Relaxed structures: amorphous Ga67In18Zn9Al6 oxide

A learned potential made each cell by melting and quenching, and DFT then relaxed it at 0 K.

A cell of the glass, with its volume free (Al2Ga27In7O58Zn4), relaxed in r2SCAN+rVV10:
98
Lattice="10.6748 0 0 0 10.6748 0 0 0 10.6748" pbc="T T T"
O 9.576 2.343 0.095
O 4.915 9.091 0.123
O 2.453 6.688 0.246
Ga 3.129 8.457 0.202
O 3.327 3.885 0.518
Ga 8.063 3.288 0.649
Al 5.844 10.585 0.678
Ga 3.257 2.158 1.106
O 5.296 5.843 1.071
O 10.368 8.843 1.145
Ga 8.514 8.506 1.211
O 7.564 10.063 1.157
O 1.587 1.33 1.286
Ga 10.536 4.878 1.351
O 8.68 4.867 1.597
Zn 3.349 5.569 1.61
O 5.932 1.051 2.044
O 2.637 8.569 2.04
O 7.876 2.615 2.433
O 0.385 6.312 2.444
Ga 0.844 8.132 2.383
Ga 7.873 0.749 2.478
Ga 6.218 6.286 2.531
O 7.564 7.606 2.529
O 9.753 0.617 2.62
O 0.412 3.616 2.637
Ga 0.491 1.76 2.768
O 3.6 2.187 2.979
O 5.316 9.523 3.094
Ga 8.289 4.132 3.337
Ga 4.844 0.736 3.519
O 2.861 5.218 3.463
O 4.935 7.075 3.639
Ga 3.704 8.673 3.612
O 6.782 5.082 3.815
Ga 6.799 8.751 3.825
O 0.409 8.911 3.957
Ga 3.08 3.484 4.15
O 7.784 10.315 4.062
In 0.593 5.145 4.209
O 3.425 10.428 4.294
O 0.914 1.134 4.496
In 9.879 10.522 4.705
O 9.286 4.503 4.83
Ga 3.862 6.14 4.866
O 2.731 7.665 4.899
O 5.635 1.458 5.055
O 1.605 3.69 5.274
O 8.954 1.682 5.42
O 4.354 4.059 5.361
O 7.127 7.873 5.385
Ga 2.291 0.453 5.501
Ga 0.964 8.273 5.604
Zn 7.267 0.779 5.682
In 6.896 5.826 5.794
O 0.553 6.474 5.81
Ga 4.796 2.524 6.271
Ga 8.966 3.249 6.307
O 9.819 8.981 6.267
O 4.92 6.361 6.386
O 3.077 1.765 6.573
O 1.69 9.732 6.56
O 7.263 3.988 6.705
Ga 8.079 8.54 6.844
O 7.557 10.317 7.171
In 1.768 3.265 7.28
Ga 10.231 6.044 7.253
O 8.49 6.592 7.286
O 10.323 4.16 7.405
O 5.385 2.433 8.014
Ga 4.28 6.068 8.061
Zn 2.677 9.425 8.12
O 8.483 2.232 8.214
O 2.742 4.963 8.231
O 4.376 10.377 8.154
O 6.764 8.091 8.321
Ga 6.959 3.469 8.546
O 0.563 6.891 8.585
Ga 8.151 0.455 8.709
O 3.808 7.752 8.739
O 0.834 2.238 8.811
O 5.72 5.207 8.907
Ga 5.319 8.966 8.911
Al 4.993 1.078 9.066
Ga 9.965 3.362 9.206
In 7.491 6.37 9.244
O 9.69 10.343 9.374
O 8.378 4.496 9.48
O 6.501 0.274 9.642
Ga 1.702 5.721 9.573
In 10.531 8.466 9.722
O 1.784 9.478 9.904
In 0.447 0.831 10.337
O 0.386 4.661 10.293
O 6.51 2.959 10.383
O 8.731 7.511 10.359
Zn 5.135 4.259 10.644
O 4.255 1.073 10.665

A cell of the glass, with its volume free (Al3Ga27In8O60Zn3), relaxed in r2SCAN+rVV10:
101
Lattice="10.7309 0 0 0 10.7309 0 0 0 10.7309" pbc="T T T"
Ga 0.21 6.396 0.232
O 5.882 1.694 0.319
O 4.784 9.911 0.343
O 1.751 5.366 0.467
O 6.647 5.724 0.532
In 3.625 1.014 0.586
O 10.497 0.135 0.652
Ga 9.315 9.458 1.05
In 8.094 4.369 1.053
O 9.451 5.903 1.097
O 0.251 8.112 1.099
Ga 1.739 9.219 1.159
Ga 10.031 1.823 1.329
O 2.576 2.87 1.327
O 7.665 10.535 1.299
O 2.988 7.858 1.534
O 8.37 2.457 1.748
O 4.249 5.625 1.821
O 6.27 7.912 1.854
Ga 4.567 8.703 1.886
Ga 4.237 3.667 2.025
O 2.424 10.677 2.029
Ga 6.58 1.99 2.18
O 6.154 3.851 2.317
Ga 6.077 6.042 2.363
O 4.592 1.774 2.475
In 2.26 5.819 2.58
Zn 1.877 1.644 2.821
O 9.026 8.861 2.768
O 0.13 2.356 2.886
In 9.605 6.888 3.014
In 7.064 9.59 3.145
O 7.86 5.699 3.177
O 0.324 5.391 3.356
O 4.936 9.574 3.434
O 3.112 4.076 3.57
O 6.801 0.939 3.749
Ga 10.57 3.725 4.111
In 4.49 0.719 4.234
O 5.598 6.372 4.222
O 2.662 6.989 4.296
O 2.423 1.216 4.63
O 8.864 3.455 4.729
Ga 7.473 4.68 4.666
O 10.356 7.739 4.89
O 7.567 8.751 5.009
Al 4.094 6.459 5.135
Zn 7.678 1.934 5.194
O 6.232 3.433 5.206
Ga 2.718 3.587 5.278
Ga 1.356 7.597 5.434
O 10.284 10.679 5.493
O 0.931 3.688 5.625
Ga 6.556 7.37 5.586
Ga 9.339 9.125 5.563
Ga 1.343 0.216 5.794
O 2.247 9.19 6.008
O 4.881 10.619 6.036
O 3.795 5.058 6.087
O 7.549 5.895 6.143
O 4.792 7.727 6.206
O 3.763 2.582 6.45
Ga 5.133 3.856 6.596
Al 3.948 9.237 6.587
O 7.267 1.126 6.871
O 1.265 6.502 6.89
Zn 0.584 4.665 7.339
O 8.691 9.069 7.348
O 1.705 0.879 7.462
Ga 5.58 0.453 7.681
O 9.417 4.17 7.832
Ga 8.38 0.087 7.887
Ga 7.791 5.126 7.897
Ga 2.877 2.208 8.115
O 6.092 4.312 8.085
O 4.272 9.715 8.229
Ga 1.321 7.465 8.448
O 4.773 1.835 8.636
O 1.898 3.828 8.598
O 0.231 8.96 8.557
O 9.656 1.08 8.751
O 7.822 6.721 8.79
Ga 9.29 7.955 8.783
O 6.848 10.459 8.941
Ga 9.365 2.871 9.149
O 10.588 6.514 9.179
O 2.936 7.325 9.216
In 0.829 0.123 9.256
Ga 5.835 3.105 9.635
Al 3.897 8.838 9.686
O 2.245 1.638 9.869
O 7.73 3.414 9.859
O 5.212 7.619 10.015
O 2.359 9.692 10.201
In 3.991 5.931 10.42
Ga 6.986 7.32 10.434
O 8.47 8.534 10.394
Ga 1.699 3.467 10.474
O 4.406 3.928 10.488
O 10.529 3.044 10.65
Ga 6.483 10.692 10.682

A cell of the glass, with its volume free (Al2Ga27In7O58Zn4), relaxed in r2SCAN+rVV10:
98
Lattice="10.6391 0 0 0 10.6391 0 0 0 10.6391" pbc="T T T"
In 7.822 3.772 0.428
Ga 8.19 7.175 0.633
O 3.847 9.504 0.562
O 3.395 4.483 0.707
Ga 4.916 5.601 0.711
O 7.209 1.902 0.817
O 9.909 7.916 0.765
O 0.588 4.914 1.094
O 2.644 7.334 1.211
O 1.406 10.025 1.161
O 8.603 5.445 1.262
Ga 5.63 9.293 1.311
Al 1.511 1.159 1.387
Ga 10.104 9.836 1.379
O 8.19 10.062 1.413
O 6.752 7.812 1.578
In 4.732 2.035 1.706
O 10.498 1.376 1.925
Ga 2.196 5.589 1.857
Ga 2.71 8.977 2.15
Ga 7.514 0.812 2.346
O 5.704 0.24 2.361
O 5.413 5.738 2.432
O 2.744 1.743 2.543
Ga 10.075 5.517 2.539
O 4.638 8.591 2.968
O 5.725 2.899 3.197
O 1.011 6.46 3.168
O 10.205 9.246 3.191
Ga 6.036 7.298 3.333
Ga 10.05 2.17 3.475
O 2.828 4.747 3.51
O 8.322 1.649 3.723
O 10.177 3.98 3.708
O 2.342 9.894 3.731
O 9.042 6.369 3.86
In 4.79 4.519 4.058
Ga 9.084 8.162 4.247
Zn 4.837 10.199 4.172
Ga 2.418 1.349 4.331
O 7.231 8.448 4.336
O 0.526 1.19 4.72
Ga 1.705 5.656 4.701
Ga 0.725 9.683 4.673
O 5.645 6.264 4.942
In 6.792 2.343 5.033
O 7.564 4.264 5.02
O 6.457 0.356 5.209
O 3.829 0.814 5.346
Ga 9.333 4.926 5.277
O 9.886 9.035 5.685
O 2.239 2.795 5.867
O 5.125 3.415 5.882
O 0.384 5.395 5.944
Ga 6.759 9.375 5.908
O 4.845 8.965 6.048
O 2.739 6.277 6.138
Zn 4.381 7.115 6.189
Ga 6.814 5.428 6.292
O 1.753 9.586 6.349
Ga 0.546 2.276 6.391
O 9.605 3.219 6.484
O 8.449 6.287 6.494
Ga 3.857 2.412 6.803
Ga 3.463 10.019 6.816
Zn 0.068 9.865 7.357
O 7.335 8.737 7.486
O 5.542 6.173 7.602
O 0.319 1.087 7.72
In 1.42 5.906 7.713
O 7.166 4.125 7.766
O 3.877 0.856 7.907
Ga 8.674 7.381 7.922
Ga 8.521 2.88 7.951
O 7.71 1.306 8.233
O 4.031 3.58 8.36
O 10.021 8.497 8.415
Ga 5.572 4.528 8.563
O 3.909 9.044 8.68
In 5.88 8.026 8.808
O 1.562 4.172 8.913
O 10.225 6.005 9.018
O 1.881 7.386 9.268
O 7.666 7.109 9.517
Ga 4.378 0.094 9.587
Zn 0.163 1.456 9.555
O 9.393 3.24 9.687
Ga 0.157 7.646 9.83
Ga 2.967 3.249 9.896
In 7.928 0.318 9.997
Ga 0.112 4.508 10.006
O 6.088 9.911 10.089
O 4.68 6.972 10.173
Al 3.25 8.014 10.197
O 9.936 10.56 10.211
O 4.223 1.758 10.434
O 6.036 4.505 10.359
O 1.615 2.131 10.573

A cell of the glass, with its volume free (Al3Ga28In7O61Zn4), relaxed in r2SCAN+rVV10:
103
Lattice="10.6688 0 0 0 10.6688 0 0 0 10.6688" pbc="T T T"
O 9.153 4.178 0.017
O 1.1 3.873 0.054
O 2.579 7.487 0.074
O 0.051 6.523 0.24
In 6.969 7.099 0.349
Al 7.468 3.681 0.432
O 7.161 9.288 0.513
O 5.577 2.872 0.799
O 3.773 5.154 0.751
Ga 2.412 0.573 1.058
Zn 5.11 9.641 1.053
Ga 10.442 4.28 1.342
O 6.971 5.142 1.36
O 8.02 2.376 1.488
Ga 3.933 3.504 1.473
O 5.305 7.642 1.532
Ga 9.57 1.25 1.625
Ga 10.095 7.254 1.787
Ga 2.423 8.096 1.806
O 3.245 9.732 1.771
O 3.084 2.038 2.136
O 8.311 7.548 2.143
O 0.825 0.594 2.162
Zn 6.427 1.838 2.278
Ga 4.811 6.074 2.322
Ga 7.624 9.363 2.4
O 10.342 2.845 2.498
O 6.1 10.666 2.465
O 9.762 5.526 2.604
O 0.718 8.271 2.569
O 9.054 10.487 2.76
Ga 7.825 5.47 2.993
O 4.245 4.41 3.14
O 3.248 6.983 3.21
In 1.503 2.393 3.416
O 1.396 4.53 3.551
O 6.279 6.102 3.779
In 0.206 9.989 3.83
O 6.873 8.973 4.122
O 6.329 2.134 4.256
O 8.402 4.161 4.301
Ga 10.263 4.695 4.337
Ga 2.779 5.452 4.351
Ga 5.894 10.622 4.368
Zn 3.514 8.483 4.539
O 4.117 10.354 4.483
Zn 4.783 3.245 4.64
O 1.055 1.059 4.947
Ga 6.399 7.436 5.046
Al 7.781 2.726 5.151
O 1.86 9.34 5.182
O 10.155 6.335 5.255
O 9.523 9.31 5.423
Ga 2.844 0.482 5.531
O 9 1.481 5.459
O 3.279 2.309 5.467
O 3.921 4.711 5.723
O 4.748 7.689 5.822
O 0.325 3.958 5.942
O 2.14 6.496 5.875
O 6.512 0.067 6.138
Al 9.409 7.679 6.057
Ga 8.361 10.532 6.209
O 7.735 7.284 6.346
In 0.126 1.942 6.654
Ga 0.662 5.69 6.708
O 7.299 3.014 6.828
Ga 3.88 6.324 6.94
Ga 3.177 3.441 7.102
O 5.796 5.745 7.249
In 1.63 8.833 7.167
O 3.363 0.027 7.344
O 10.541 7.652 7.46
O 0.723 0 7.75
Ga 6.146 4.083 7.802
O 1.798 2.472 7.919
In 5.356 10.208 7.876
O 8.695 0.25 8.003
O 4.731 2.909 8.065
O 2.961 5.071 8.117
Ga 6.827 7.103 8.087
O 3.159 7.775 8.05
O 9.691 2.637 8.296
O 6.934 8.951 8.311
Ga 7.944 1.993 8.384
O 0.248 5.453 8.53
Ga 2.432 0.926 8.773
O 6.499 0.907 9.163
O 8.155 6.531 9.292
Ga 9.932 7.089 9.271
O 6.985 3.45 9.383
Ga 10.415 3.87 9.36
Ga 10.502 10.5 9.416
O 5.495 6.911 9.511
Ga 7.926 9.959 9.619
Ga 4.03 7.999 9.696
O 9.612 8.899 9.738
Ga 5.198 2.132 9.762
O 4.505 9.745 9.809
In 2.226 5.531 10.026
O 1.52 0.039 10.161
O 3.49 1.593 10.204
O 9.272 0.738 10.478

A cell of the glass, with its volume free (Al2Ga28In8O60Zn3), relaxed in r2SCAN+rVV10:
101
Lattice="10.7125 0 0 0 10.7125 0 0 0 10.7125" pbc="T T T"
O 5.191 9.439 0
Ga 2.875 5.477 0.149
O 0.082 9.278 0.102
Ga 9.025 8.835 0.167
Ga 6.945 2.483 0.447
O 10.586 3.988 0.392
O 4.61 4.725 0.547
In 4.017 0.4 0.694
O 6.489 6.689 0.832
Ga 1.062 10.553 0.93
In 8.373 5.568 1.041
O 0.05 1.381 1.199
Ga 6.037 8.428 1.32
O 7.834 9.183 1.484
Al 0.525 4.697 1.843
O 2.562 10.061 1.838
O 2.152 5.429 1.889
O 7.543 1.549 1.999
Ga 5.266 5.277 2.172
O 6.983 4.462 2.258
Ga 9.376 1.398 2.443
O 9.891 5.58 2.492
O 4.555 7.004 2.621
O 4.379 0.982 2.704
O 0.792 8.132 2.804
Zn 2.519 7.262 2.87
O 5.932 9.271 3.033
O 9.747 10.378 3.071
O 1.001 3.584 3.186
Ga 8.173 9.279 3.318
O 4.429 4.266 3.45
In 6.204 0.866 3.566
Ga 3.245 10.558 3.623
O 9.169 2.748 3.738
Ga 2.625 4.381 3.745
Ga 7.559 3.729 3.826
O 8.484 7.575 3.91
Ga 0.547 9.61 3.894
Ga 4.997 8.035 4.091
In 10.533 6.717 4.177
O 1.596 0.38 4.28
O 3.307 8.773 4.314
O 1.962 6.026 4.475
O 6.306 2.629 4.618
O 7.594 10.487 4.64
Ga 10.624 3.482 4.669
O 7.637 5.108 5.004
O 2.981 3.036 5.093
Ga 4.818 3.6 5.313
O 0.224 8.496 5.33
O 3.922 0.301 5.544
Ga 7.588 7.028 5.455
O 10.186 5.042 5.571
O 5.88 7.716 5.618
Ga 2.194 1.494 5.819
O 0.43 2.225 5.894
O 4.527 5.341 5.944
Zn 2.706 6.138 6.277
Zn 3.118 9.151 6.281
Ga 7.895 10.141 6.423
Ga 8.595 4.697 6.637
O 8.45 8.391 6.591
O 9.566 0.034 7.017
Ga 4.884 0.882 7.042
O 5.042 2.703 7.025
Ga 10.625 9.179 6.993
O 1.568 10.115 7.093
Ga 10.009 1.786 7.244
O 8.486 2.884 7.169
O 7.358 6.092 7.172
Ga 5.347 6.452 7.226
O 6.607 0.257 7.354
O 3.639 7.65 7.386
O 1.998 4.842 7.455
O 2.64 1.71 7.673
In 3.551 3.642 8.188
O 10.57 7.881 8.279
O 9.291 5.015 8.437
O 4.318 10.343 8.402
In 8.279 7.389 8.528
Ga 2.45 0.088 8.62
O 5.062 5.066 8.556
O 5.872 7.588 8.771
O 10.532 2.525 8.892
In 0.563 4.939 8.876
Ga 8.651 3.249 9.107
Al 4.17 8.404 9.137
In 6.619 0.033 9.447
O 8.137 9.361 9.364
O 2.493 9.115 9.553
Ga 1.02 8.036 9.717
O 8.023 1.615 9.858
O 2.284 3.784 9.981
Ga 5.44 6.033 10.065
O 1.248 6.328 10.245
O 2.059 0.933 10.349
O 3.844 7.026 10.306
O 7.578 4.098 10.427
O 5.443 1.57 10.515
Ga 0.873 2.503 10.48
O 9.068 7.026 10.47

A cell of the glass, with its volume free (Al3Ga28In7O61Zn4), relaxed in r2SCAN+rVV10:
103
Lattice="10.7243 0 0 0 10.7243 0 0 0 10.7243" pbc="T T T"
O 9.318 8.81 0.055
Al 6.231 10.228 0.555
Ga 7.89 7.76 0.661
Al 0.977 1.167 0.821
O 5.182 5.721 0.798
O 1.723 10.203 0.809
In 8.429 1.358 0.887
O 0.786 6.43 1.045
In 0.488 8.498 0.966
Ga 3.413 9.588 1.027
O 3.493 3.665 1.191
O 3.243 7.695 1.219
Zn 4.894 2.073 1.427
O 0.846 2.898 1.449
O 6.573 8.771 1.432
Ga 9.972 5.608 1.557
O 6.474 0.794 1.702
O 8.612 6.797 2.1
O 10.661 0.756 2.307
Ga 4.737 4.805 2.378
O 3.315 1.402 2.528
Ga 2.364 3.078 2.624
O 5.896 3.402 2.626
O 8.541 2.277 2.703
O 4.306 9.506 2.717
Ga 10.362 2.642 2.906
Ga 3.983 7.617 2.946
O 9.964 4.539 3.027
O 0.069 8.47 3.048
O 8.563 9.663 3.308
O 5.248 6.364 3.442
O 3.217 4.518 3.501
Ga 6.892 2.249 3.626
In 6.504 9.671 3.569
Ga 10.384 10.199 3.56
Ga 9.002 7.852 3.654
Ga 3.781 0.314 3.986
O 5.685 0.844 4.149
O 1.087 2.759 4.069
O 1.96 10.234 4.323
O 2.812 7.26 4.366
Ga 9.335 5.036 4.664
O 7.149 7.867 4.653
O 7.482 4.866 4.988
Ga 3.027 5.478 5.026
O 9.739 6.787 5.043
Ga 6.211 6.229 5.124
O 10.166 0.312 5.232
O 7.798 2.222 5.264
O 4.444 9.506 5.3
In 1.322 1.228 5.38
Ga 2.716 8.852 5.361
O 3.47 1.364 5.698
O 7.247 10.253 5.808
O 9.772 3.865 6.032
O 4.637 5.39 5.972
Zn 5.46 0.367 6.112
Ga 8.592 0.764 6.067
O 1.61 5.147 6.112
Zn 0.512 6.819 6.301
Ga 7.796 3.683 6.472
Ga 7.258 8.589 6.588
O 1.591 8.32 6.688
O 6.799 6.759 6.97
O 1.357 2.107 7.225
O 6.158 3.092 7.2
Ga 0.549 4.02 7.152
Ga 4.806 4.312 7.491
Ga 3.303 1.437 7.587
O 8.872 8.529 7.586
O 8.485 1.176 7.872
O 5.057 0.655 7.995
O 6.027 8.972 8.033
O 8.152 4.579 8.103
O 0.036 5.923 8.058
O 3.459 3.23 8.16
O 2.952 10.26 8.171
In 8.739 6.565 8.288
Ga 1.478 9.161 8.326
O 0.229 10.514 8.298
Ga 5.82 7.142 8.619
O 10.699 3.326 8.821
Al 4.555 9.692 8.753
Ga 0.549 1.545 8.891
In 6.584 1.801 8.86
O 5.213 5.379 8.925
In 9.066 10.065 9.046
O 4.178 7.861 9.284
Ga 9.113 3.861 9.499
O 1.16 7.967 9.667
Ga 0.83 6.084 9.836
O 7.317 6.968 9.814
O 2.508 5.238 9.868
O 7.379 0.108 10.088
O 2.034 1.777 10.084
Ga 3.17 3.339 10.08
O 5.106 2.646 10.223
O 7.748 3.024 10.381
Zn 6.103 4.377 10.433
O 10.178 1.068 10.474
O 9.663 5.346 10.453
Ga 3.777 6.483 10.509
O 4.653 10.201 10.521
